Relaxed structures from a DFT study of these cases:
- solid Mo(C5Me5)(NtBu)Cl2; molecular crystal, 4 formula units per primitive cell
- gaseous Mo(C5Me5)(NtBu)Cl2; 4 formula units per primitive cell

They can include metastable forms, forms that only their symmetry keeps from distorting, and reference structures, such as a clean host or a free molecule. Many lattices were held, and may come from another functional.

The crystal (MoC14H24NCl2, net moment 4 μB), relaxed in rev-vdW-DF2 with the lattice free:
{"group": "P2_12_12_1", "cell": {"a": 8.557, "b": 11.801, "c": 16.954}, "sites": [["C", "4a", 0.0138, 0.2831, 0.35], ["C", "4a", 0.0607, 0.515, 0.6865], ["C", "4a", 0.0621, 0.6539, 0.8065], ["C", "4a", 0.0675, 0.7761, 0.5311], ["C", "4a", 0.0693, 0.4441, 0.2046], ["C", "4a", 0.1099, 0.1753, 0.6887], ["C", "4a", 0.1233, 0.8844, 0.5731], ["C", "4a", 0.1395, 0.5844, 0.7487], ["C", "4a", 0.1555, 0.7913, 0.9187], ["C", "4a", 0.1694, 0.3228, 0.321], ["C", "4a", 0.1805, 0.7078, 0.8537], ["C", "4a", 0.1944, 0.3969, 0.2566], ["C", "4a", 0.2152, 0.8537, 0.648], ["C", "4a", 0.2218, 0.9578, 0.5174], ["Cl", "4a", 0.1548, 0.6444, 0.3365], ["Cl", "4a", 0.1697, 0.4592, 0.4921], ["H", "4a", 0.0031, 0.7976, 0.4769], ["H", "4a", 0.0043, 0.3738, 0.1766], ["H", "4a", 0.0109, 0.2276, 0.9299], ["H", "4a", 0.0156, 0.9953, 0.2618], ["H", "4a", 0.024, 0.2361, 0.4058], ["H", "4a", 0.0349, 0.7901, 0.941], ["H", "4a", 0.0416, 0.727, 0.1941], ["H", "4a", 0.0467, 0.5637, 0.6314], ["H", "4a", 0.0561, 0.9875, 0.7941], ["H", "4a", 0.066, 0.8549, 0.1399], ["H", "4a", 0.1181, 0.4977, 0.1576], ["H", "4a", 0.1289, 0.4389, 0.6717], ["H", "4a", 0.1408, 0.8061, 0.6894], ["H", "4a", 0.1431, 0.2448, 0.729], ["H", "4a", 0.1462, 0.1994, 0.6287], ["H", "4a", 0.1536, 0.9799, 0.4644], ["H", "4a", 0.1677, 0.7224, 0.5149], ["H", "4a", 0.1723, 0.0885, 0.9993], ["H", "4a", 0.1779, 0.1005, 0.7065], ["H", "4a", 0.1794, 0.8782, 0.8979], ["H", "4a", 0.1828, 0.1985, 0.1324], ["H", "4a", 0.2343, 0.7743, 0.9687], ["H", "4a", 0.2411, 0.9635, 0.0467], ["H", "4a", 0.2411, 0.0697, 0.1778], ["Mo", "4a", 0.1865, 0.5112, 0.8745], ["N", "4a", 0.0163, 0.4456, 0.9051]]}

A free molecule (14 C, 2 Cl, 24 H, 1 Mo and 1 N atoms, net moment 1 μB), relaxed in rev-vdW-DF2:
42
pbc="F F F"
H -3.124 -0.355 2.684
H -2.981 0.982 3.868
H -1.703 -0.269 3.757
H -2.165 2.612 0.548
H -3.274 2.658 1.945
H -3.376 1.315 0.768
H -0.141 2.734 2.077
H 0.075 1.524 3.375
H -1.185 2.784 3.523
H 3.782 -2.342 -1.32
H 2.481 -3.554 -1.22
H 2.994 -2.684 0.241
H 3.884 0.553 -0.261
H 3.257 -0.422 1.091
H 2.691 1.247 0.862
H 0.423 -2.545 -3.856
H -0.834 -2.916 -2.651
H 0.772 -3.658 -2.51
H 1.18 2.595 -1.77
H 0.976 2.443 -0.011
H -0.441 2.357 -1.081
H -0.843 0.267 -3.831
H -1.896 -0.734 -2.801
H -1.651 0.984 -2.417
Cl 0.859 -2.3 1.902
Cl -1.881 -2.466 -0.167
N -0.978 0.269 1.273
C -2.421 0.33 3.179
C -2.687 1.993 1.293
C -0.667 2.115 2.819
C 2.817 -2.58 -0.841
C 2.981 0.327 0.335
C 0.243 -2.736 -2.784
C 0.615 2.071 -0.98
C -1.153 0.077 -2.788
C -1.683 1.187 2.133
C 1.821 -1.503 -1.12
C 1.879 -0.177 -0.544
C 0.697 -1.571 -1.969
C 0.805 0.592 -1.114
C 0.028 -0.289 -1.943
Mo -0.174 -0.917 0.304

A free molecule (14 C, 2 Cl, 24 H, 1 Mo and 1 N atoms, net moment 1 μB), relaxed in rev-vdW-DF2:
42
pbc="F F F"
H -2.386 2.197 -1.825
H -1.487 1.096 -2.909
H -1.627 2.828 -3.317
H 1.935 2.398 -2.02
H 0.99 2.959 -3.431
H 1.046 1.222 -3.031
H 0.648 4.04 -0.545
H -1.131 3.954 -0.462
H -0.336 4.573 -1.944
H 0.158 -2.595 -2.12
H 0.946 -1.007 -2.246
H -0.827 -1.119 -2.221
H -2.636 -1.358 -0.866
H -3.133 -1.207 0.833
H -2.746 -2.809 0.157
H 3.165 -2.334 0.066
H 3.311 -0.691 0.738
H 2.795 -0.919 -0.947
H -1.834 -2.929 3.095
H -2.262 -1.199 3.107
H -0.87 -1.773 4.048
H 2.393 -2.58 3.013
H 2.504 -0.802 3.049
H 1.266 -1.632 4.015
Cl 1.629 1.595 2.111
Cl -1.797 1.318 2.163
N -0.13 1.513 -0.586
C -1.513 2.112 -2.488
C 1.017 2.234 -2.603
C -0.263 3.839 -1.127
C 0.096 -1.54 -1.8
C -2.459 -1.742 0.148
C 2.711 -1.327 0.07
C -1.418 -1.906 3.106
C 1.801 -1.649 3.056
C -0.221 2.413 -1.709
C 0.113 -1.46 -0.305
C -1.029 -1.575 0.56
C 1.286 -1.39 0.525
C -0.541 -1.691 1.918
C 0.864 -1.579 1.896
Mo -0.029 0.524 0.829
